Relaxed structures: Fm-3m Cu(100) on Pm-3n Mo3Si(100)

4 cells of Cu(100) on 1 of Mo3Si(100), with [01-1] along [010]; the film is strained by −3.2% and −3.2% in the plane and +3.9% along its normal. The learned potential PET-MAD placed the film on the substrate, for up to three pairs of terminations. DFT then relaxed up to 6 Å on each side of the interface, with the rest of the substrate held and the rest of the film rigid, and the same atoms of each slab alone.

The interface (28 Cu, 15 Mo and 5 Si atoms), relaxed in r2SCAN+rVV10:
48
Lattice="4.8845 0 0 0 4.8845 0 0 0 38.4" pbc="T T F"
Mo 4.884 2.435 7.343
Si 0.001 0 8.355
Mo 2.445 1.223 8.523
Mo 2.444 3.66 8.519
Mo 0.002 2.442 9.66
Mo 1.216 0 10.893
Si 2.444 2.445 10.896
Mo 3.668 4.884 10.892
Mo 0.001 2.44 12.129
Si 0 0 13.326
Mo 2.442 1.221 13.326
Mo 2.442 3.663 13.326
Mo 0 2.442 14.621
Mo 1.224 0 15.717
Mo 3.661 0 15.717
Si 2.442 2.442 15.735
Mo 0 2.442 17.161
Si 0 0 18.086
Mo 2.442 1.212 18.072
Mo 2.442 3.672 18.073
Cu 1.201 2.441 20.127
Cu 3.68 2.443 20.128
Cu 3.667 0.001 20.194
Cu 1.218 4.883 20.194
Cu 0 1.227 22.029
Cu 2.442 1.228 22.024
Cu 2.442 3.655 22.024
Cu 4.884 3.657 22.029
Cu 1.223 0 23.878
Cu 3.661 0 23.878
Cu 1.221 2.442 23.883
Cu 3.662 2.442 23.883
Cu 0 1.221 25.726
Cu 2.442 1.221 25.726
Cu 0 3.663 25.726
Cu 2.442 3.663 25.726
Cu 1.222 0 27.555
Cu 3.664 0 27.555
Cu 1.222 2.442 27.555
Cu 3.664 2.442 27.555
Cu 2.442 1.219 29.396
Cu 4.884 1.219 29.396
Cu 2.442 3.661 29.396
Cu 4.884 3.661 29.396
Cu 1.222 2.44 31.191
Cu 3.664 2.44 31.191
Cu 1.222 4.883 31.191
Cu 3.664 4.883 31.191

The slab of Pm-3n Mo3Si(100) alone (15 Mo and 5 Si atoms), relaxed in r2SCAN+rVV10:
20
Lattice="4.8845 0 0 0 4.8845 0 0 0 24" pbc="T T F"
Mo 4.884 2.435 6.629
Si 0.001 0 7.642
Mo 2.445 1.223 7.809
Mo 2.444 3.66 7.805
Mo 0.002 2.442 8.946
Mo 1.216 0 10.179
Si 2.444 2.445 10.182
Mo 3.668 4.884 10.178
Mo 0.001 2.44 11.415
Si 0 0 12.612
Mo 2.442 1.221 12.612
Mo 2.442 3.663 12.612
Mo 0 2.442 13.899
Mo 1.215 0 15.01
Si 2.442 2.442 15.014
Mo 3.67 4.884 15.01
Mo 0 2.442 16.461
Mo 2.445 1.202 17.29
Mo 2.44 3.682 17.29
Si 0 0 17.427

The strained slab of Fm-3m Cu(100) alone (28 Cu atoms), relaxed in r2SCAN+rVV10:
28
Lattice="4.8845 0 0 0 4.8845 0 0 0 24" pbc="T T F"
Cu 1.223 2.441 6.536
Cu 3.665 2.441 6.536
Cu 1.223 4.883 6.536
Cu 3.665 4.883 6.536
Cu 0.001 1.22 8.331
Cu 2.443 1.22 8.331
Cu 0.001 3.662 8.331
Cu 2.443 3.662 8.331
Cu 1.222 2.441 10.17
Cu 3.664 2.441 10.17
Cu 1.222 4.883 10.17
Cu 3.664 4.883 10.17
Cu 0.001 1.22 11.999
Cu 2.443 1.22 11.999
Cu 0.001 3.662 11.999
Cu 2.443 3.662 11.999
Cu 1.223 2.442 13.828
Cu 3.665 2.442 13.828
Cu 1.223 4.884 13.828
Cu 3.665 4.884 13.828
Cu 0.001 1.218 15.668
Cu 2.443 1.218 15.668
Cu 0.001 3.661 15.668
Cu 2.443 3.661 15.668
Cu 1.223 2.44 17.464
Cu 3.665 2.44 17.464
Cu 1.223 4.882 17.464
Cu 3.665 4.882 17.464

The interface (28 Cu, 15 Mo and 5 Si atoms), relaxed in r2SCAN+rVV10:
48
Lattice="4.8845 0 0 0 4.8845 0 0 0 38.4" pbc="T T F"
Si 2.441 2.441 7.471
Mo 3.618 0 7.59
Mo 1.268 4.878 7.587
Mo 0 2.441 8.407
Si 0.002 0.002 9.835
Mo 2.443 1.226 9.846
Mo 2.443 3.661 9.845
Mo 0 2.442 10.975
Mo 1.221 0 12.225
Mo 3.663 0 12.225
Si 2.442 2.442 12.225
Mo 0.003 2.442 13.411
Mo 2.442 1.222 14.672
Mo 2.442 3.661 14.672
Si 4.883 4.884 14.668
Mo 4.881 2.441 15.838
Mo 1.219 4.883 17.088
Mo 3.676 4.884 17.103
Si 2.432 2.441 17.183
Mo 4.859 2.441 18.172
Cu 2.531 1.204 19.374
Cu 2.527 3.678 19.373
Cu 0.098 4.881 19.681
Cu 0.506 2.439 20.395
Cu 4.009 1.178 21.78
Cu 3.987 3.688 21.771
Cu 1.659 1.177 21.878
Cu 1.637 3.731 21.872
Cu 0.376 2.445 23.642
Cu 0.375 0.003 23.678
Cu 2.841 0.001 23.699
Cu 2.833 2.445 23.676
Cu 1.607 1.224 25.521
Cu 4.049 1.224 25.521
Cu 1.607 3.666 25.521
Cu 4.049 3.666 25.521
Cu 0.387 0.003 27.35
Cu 2.829 0.003 27.35
Cu 0.387 2.445 27.35
Cu 2.829 2.445 27.35
Cu 1.607 1.222 29.191
Cu 4.049 1.222 29.191
Cu 1.607 3.664 29.191
Cu 4.049 3.664 29.191
Cu 0.387 0.001 30.986
Cu 2.829 0.001 30.986
Cu 0.387 2.443 30.986
Cu 2.829 2.443 30.986

The slab of Pm-3n Mo3Si(100) alone (15 Mo and 5 Si atoms), relaxed in r2SCAN+rVV10:
20
Lattice="4.8845 0 0 0 4.8845 0 0 0 24" pbc="T T F"
Si 2.441 2.441 6.635
Mo 3.618 0 6.753
Mo 1.268 4.878 6.75
Mo 0 2.441 7.57
Si 0.002 0.002 8.998
Mo 2.443 1.226 9.009
Mo 2.443 3.661 9.008
Mo 0 2.442 10.138
Mo 1.221 0 11.389
Mo 3.663 0 11.389
Si 2.442 2.442 11.389
Mo 0 2.442 12.567
Si 0 0 13.83
Mo 2.442 1.224 13.839
Mo 2.442 3.661 13.839
Mo 0 2.442 15.033
Mo 1.226 0 16.21
Mo 3.659 0 16.21
Si 2.443 2.442 16.381
Mo 0.001 2.443 17.335
